Relaxed surfaces of Ca2SnO4 (Pbam)

Miller indices refer to the conventional cell with roughly a = 5.8 Å, b = 9.7 Å, c = 3.3 Å. A slab's termination, or an adsorbate's site, needn't be the most stable one. Unless it was free, the lattice is the bulk crystal's, which may come from another functional.

A (010) slab with H added as an adsorbate (8 Ca, 1 H, 16 O and 4 Sn atoms), relaxed in r2SCAN with the first 10 atoms held:
29
Lattice="-6.5321 0 0 -3.266 -5.7433 0 0 0 23.6236" pbc="T T F"
O -8.167 -4.725 6.349
O -4.901 -4.725 6.349
Ca -6.534 -3.372 6.604
Ca -3.268 -3.372 6.604
O -6.535 -1.342 7.639
O -3.269 -1.342 7.639
Sn -4.901 -0.027 8.072
Sn -1.635 -0.026 8.072
O -6.534 -4.475 8.679
O -3.268 -4.475 8.679
Ca -3.268 -2.478 9.938
Ca -6.535 -2.454 9.968
O -4.897 -0.811 9.959
O -1.638 -0.81 9.959
Ca -6.534 -5.342 11.086
Ca -3.268 -5.321 11.175
O -8.135 -3.665 11.206
O -4.931 -3.663 11.202
O -6.538 -1.571 12.456
O -3.271 -1.471 12.486
Sn -4.846 -2.764 13.035
Sn -1.692 -2.766 13.041
O -3.267 -4.126 13.445
O -6.537 -4.103 13.912
Ca -6.546 -0.351 14.587
H -6.524 -3.574 14.739
O -4.966 -1.83 14.809
O -1.593 -1.826 14.815
Ca -3.28 -0.554 14.915

A (010) slab with H added as an adsorbate (8 Ca, 1 H, 16 O and 4 Sn atoms), relaxed in r2SCAN with the first 10 atoms held:
29
Lattice="-6.5321 0 0 -3.266 -5.7433 0 0 0 23.6236" pbc="T T F"
O -8.167 -4.725 6.349
O -4.901 -4.725 6.349
Ca -6.534 -3.372 6.604
Ca -3.268 -3.372 6.604
O -6.535 -1.342 7.639
O -3.269 -1.342 7.639
Sn -4.901 -0.027 8.072
Sn -1.635 -0.026 8.072
O -6.534 -4.475 8.679
O -3.268 -4.475 8.679
Ca -6.531 -2.471 9.951
Ca -3.272 -2.471 9.95
O -4.901 -0.807 9.965
O -1.635 -0.805 9.957
O -8.167 -3.684 11.107
Ca -6.521 -5.338 11.157
Ca -3.28 -5.338 11.157
O -4.901 -3.632 11.188
O -6.606 -1.567 12.542
O -3.198 -1.566 12.544
Sn -8.168 -2.924 12.984
Sn -4.901 -2.869 13.093
O -6.552 -4.194 13.476
O -3.247 -4.194 13.477
Ca -6.532 -0.4 14.602
Ca -3.287 -0.398 14.606
O -4.909 -1.782 14.792
O -1.642 -1.941 14.953
H -1.629 -2.597 15.666

A (010) slab (8 Ca, 16 O and 4 Sn atoms), relaxed in r2SCAN with the first 10 atoms held:
28
Lattice="-6.5321 0 0 -3.266 -5.7433 0 0 0 23.6236" pbc="T T F"
O -8.167 -4.725 6.349
O -4.901 -4.725 6.349
Ca -6.534 -3.372 6.604
Ca -3.268 -3.372 6.604
O -6.535 -1.342 7.639
O -3.269 -1.342 7.639
Sn -4.901 -0.027 8.072
Sn -1.635 -0.026 8.072
O -6.534 -4.475 8.679
O -3.268 -4.475 8.679
Ca -6.536 -2.471 9.974
Ca -3.271 -2.471 9.975
O -4.904 -0.808 9.951
O -1.638 -0.808 9.952
Ca -6.537 -5.342 11.146
Ca -3.27 -5.343 11.145
O -8.17 -3.68 11.17
O -4.904 -3.678 11.17
O -6.533 -1.605 12.444
O -3.269 -1.604 12.446
Sn -8.167 -2.898 13.049
Sn -4.901 -2.901 13.051
O -6.534 -4.216 13.481
O -3.268 -4.217 13.48
Ca -6.532 -0.505 14.514
Ca -3.266 -0.502 14.519
O -4.898 -1.856 14.775
O -1.633 -1.854 14.774
